Relaxed structures from a DFT study of these cases:
- Ti (P63/mmc)
- pseudomorphic Ti on Nb(110)

They can include metastable forms and reference structures, such as a clean host or a free molecule. Learned potentials proposed many of the starting structures, and made any amorphous part.

Whole layers (Nb8Ti, net moment 1.7 μB), relaxed in r2SCAN+rVV10 with the first 2 atoms held:
9
Lattice="2.8524 0 0 1.9016 2.6893 0 0 0 38.3" pbc="T T F"
Nb 0 0 2
Nb 0.951 1.345 4.329
Nb 2.851 0.001 6.651
Nb 3.802 1.349 8.98
Nb 2.851 0.008 11.306
Nb 3.803 1.356 13.639
Nb 2.854 0.016 15.968
Nb 3.807 1.363 18.314
Ti 2.857 0.019 20.505

Whole layers (Nb8Ti, net moment 0.9 μB), relaxed in PBEsol with the first 2 atoms held:
9
Lattice="2.8331 0 0 1.8887 2.6711 0 0 0 38.0407" pbc="T T F"
Nb 0 0 1.986
Nb 0.944 1.336 4.3
Nb 4.718 2.67 6.612
Nb 3.771 1.334 8.922
Nb 2.828 0.002 11.234
Nb 3.772 1.339 13.543
Nb 2.827 0.004 15.865
Nb 3.772 1.343 18.192
Ti 2.827 0.008 20.311

Whole layers (Nb8Ti, net moment 0.9 μB), relaxed in rev-vdW-DF2 with the first 2 atoms held:
9
Lattice="2.8514 0 0 1.9009 2.6883 0 0 0 38.2862" pbc="T T F"
Nb 0 0 1.999
Nb 0.951 1.344 4.327
Nb 2.85 0.001 6.655
Nb 3.802 1.349 8.979
Nb 2.856 0.01 11.306
Nb 3.81 1.36 13.63
Nb 2.862 0.019 15.966
Nb 3.814 1.367 18.308
Ti 2.863 0.024 20.441

Whole layers (Nb8Ti, net moment 1.3 μB), relaxed in RPBE with the first 2 atoms held:
9
Lattice="2.8831 0 0 1.9221 2.7182 0 0 0 38.7117" pbc="T T F"
Nb 0 0 2.022
Nb 0.961 1.359 4.376
Nb 1.921 2.716 6.724
Nb 0.958 1.352 9.075
Nb 1.917 2.707 11.427
Nb 0.954 1.343 13.782
Nb 1.912 2.697 16.141
Nb 0.947 1.333 18.51
Ti 1.907 2.69 20.689

Whole layers (Nb8Ti2, net moment 0.9 μB), relaxed in r2SCAN+rVV10 with the first 2 atoms held:
10
Lattice="2.8524 0 0 1.9016 2.6893 0 0 0 38.3" pbc="T T F"
Nb 0 0 2
Nb 0.951 1.345 4.329
Nb 4.754 2.689 6.65
Nb 0.951 1.343 8.981
Nb 1.903 2.686 11.304
Nb 0.956 1.339 13.631
Nb 1.904 2.686 15.971
Nb 3.801 1.346 18.283
Ti 2.747 0.076 20.63
Ti 1.178 1.186 22.76

Whole layers (Nb8Ti2, net moment 0.9 μB), relaxed in r2SCAN+rVV10 with the first 2 atoms held:
10
Lattice="2.8524 0 0 1.9016 2.6893 0 0 0 38.3" pbc="T T F"
Nb 0 0 2
Nb 0.951 1.345 4.329
Nb 0 0 6.65
Nb 3.802 1.345 8.981
Nb 2.849 0.001 11.303
Nb 3.795 1.347 13.631
Nb 2.847 0 15.971
Nb 0.951 1.34 18.283
Ti 2.008 2.609 20.629
Ti 3.577 1.499 22.759

Whole layers (Nb8Ti2, net moment 0.2 μB), relaxed in PBEsol with the first 2 atoms held:
10
Lattice="2.8331 0 0 1.8887 2.6711 0 0 0 38.0407" pbc="T T F"
Nb 0 0 1.987
Nb 0.944 1.336 4.3
Nb 0 0 6.611
Nb 0.947 1.334 8.923
Nb 1.894 2.668 11.232
Nb 0.954 1.329 13.545
Nb 1.894 2.67 15.867
Nb 3.777 1.34 18.17
Ti 2.701 0.101 20.459
Ti 1.203 1.16 22.485

Whole layers (Nb8Ti2), relaxed in rev-vdW-DF2 with the first 2 atoms held:
10
Lattice="2.8514 0 0 1.9009 2.6883 0 0 0 38.2862" pbc="T T F"
Nb 0 0 1.999
Nb 0.951 1.344 4.327
Nb 0.001 0.002 6.654
Nb 0.956 1.349 8.98
Nb 0.01 0.009 11.304
Nb 0.968 1.358 13.632
Nb 2.867 0.026 15.968
Nb 3.816 1.384 18.288
Ti 2.733 0.142 20.587
Ti 1.231 1.206 22.623

Whole layers (Nb8Ti2, net moment 0.6 μB), relaxed in RPBE with the first 2 atoms held:
10
Lattice="2.8831 0 0 1.9221 2.7182 0 0 0 38.7117" pbc="T T F"
Nb 0 0 2.021
Nb 0.961 1.359 4.376
Nb 0.001 0 6.723
Nb 0.965 1.358 9.075
Nb 1.929 2.716 11.424
Nb 0.974 1.355 13.776
Nb 1.93 2.716 16.14
Nb 0.962 1.359 18.478
Ti 2.741 0.097 20.837
Ti 1.201 1.186 22.945

Whole layers (Nb8Ti3, net moment 1.7 μB), relaxed in r2SCAN+rVV10 with the first 2 atoms held:
11
Lattice="2.8524 0 0 1.9016 2.6893 0 0 0 38.3" pbc="T T F"
Nb 0 0 2
Nb 0.951 1.345 4.329
Nb 2.853 0.001 6.65
Nb 0.953 1.346 8.98
Nb 0.003 0.003 11.304
Nb 0.958 1.347 13.634
Nb 0.005 0.005 15.968
Nb 3.801 1.355 18.3
Ti 2.766 0.07 20.587
Ti 1.193 1.182 22.901
Ti 2.785 0.056 25.034

Whole layers (Nb8Ti3, net moment 0.4 μB), relaxed in PBEsol with the first 2 atoms held:
11
Lattice="2.8331 0 0 1.8887 2.6711 0 0 0 38.0407" pbc="T T F"
Nb 0 0 1.987
Nb 0.944 1.336 4.3
Nb 0 0 6.611
Nb 0.946 1.334 8.923
Nb 1.892 2.668 11.234
Nb 0.952 1.329 13.547
Nb 1.891 2.668 15.868
Nb 3.775 1.335 18.185
Ti 2.696 0.094 20.413
Ti 1.12 1.207 22.666
Ti 2.642 0.131 24.695

Whole layers (Nb8Ti3, net moment 0.3 μB), relaxed in rev-vdW-DF2 with the first 2 atoms held:
11
Lattice="2.8514 0 0 1.9009 2.6883 0 0 0 38.2862" pbc="T T F"
Nb 0 0 1.999
Nb 0.951 1.344 4.327
Nb 2.851 0 6.654
Nb 0.952 1.344 8.98
Nb 1.904 2.687 11.306
Nb 0.958 1.341 13.635
Nb 0.001 0.002 15.969
Nb 3.798 1.349 18.303
Ti 2.694 0.114 20.541
Ti 1.109 1.234 22.798
Ti 2.634 0.156 24.837

Whole layers (Nb8Ti3, net moment 0.8 μB), relaxed in RPBE with the first 2 atoms held:
11
Lattice="2.8831 0 0 1.9221 2.7182 0 0 0 38.7117" pbc="T T F"
Nb 0 0 2.021
Nb 0.961 1.359 4.376
Nb 1.922 2.718 6.722
Nb 0.964 1.357 9.074
Nb 1.928 2.715 11.425
Nb 0.973 1.352 13.779
Nb 1.93 2.713 16.137
Nb 0.964 1.354 18.496
Ti 2.696 0.126 20.78
Ti 1.114 1.245 23.1
Ti 2.665 0.148 25.206

Whole layers (Nb8Ti), relaxed in r2SCAN+rVV10 with the first 2 atoms held:
9
Lattice="2.8524 0 0 1.9016 2.6893 0 0 0 38.3" pbc="T T F"
Nb 0 0 2
Nb 0.951 1.345 4.329
Nb 0.001 0.001 6.653
Nb 0.953 1.347 8.978
Nb 0.004 0.006 11.303
Nb 3.81 1.355 13.637
Nb 2.862 0.015 15.949
Ti 3.814 1.363 18.274
Nb 2.864 0.018 20.434

Whole layers (Nb8Ti), relaxed in PBEsol with the first 2 atoms held:
9
Lattice="2.8331 0 0 1.8887 2.6711 0 0 0 38.0407" pbc="T T F"
Nb 0 0 1.986
Nb 0.944 1.336 4.3
Nb 1.889 2.67 6.613
Nb 0.943 1.331 8.92
Nb 1.884 2.661 11.227
Nb 0.933 1.315 13.546
Nb 1.868 2.636 15.841
Ti 0.919 1.294 18.139
Nb 1.864 2.63 20.281

Whole layers (Nb8Ti), relaxed in rev-vdW-DF2 with the first 2 atoms held:
9
Lattice="2.8514 0 0 1.9009 2.6883 0 0 0 38.2862" pbc="T T F"
Nb 0 0 1.999
Nb 0.951 1.344 4.327
Nb 1.9 2.688 6.656
Nb 0.949 1.34 8.977
Nb 1.896 2.678 11.299
Nb 0.938 1.323 13.632
Nb 1.878 2.652 15.943
Ti 0.922 1.301 18.252
Nb 1.873 2.645 20.406

Whole layers (Nb8Ti), relaxed in RPBE with the first 2 atoms held:
9
Lattice="2.8831 0 0 1.9221 2.7182 0 0 0 38.7117" pbc="T T F"
Nb 0 0 2.022
Nb 0.961 1.359 4.376
Nb 4.804 2.717 6.725
Nb 3.841 1.356 9.074
Nb 4.8 2.713 11.423
Nb 3.835 1.349 13.783
Nb 4.793 2.703 16.116
Ti 3.828 1.343 18.483
Nb 4.788 2.702 20.666
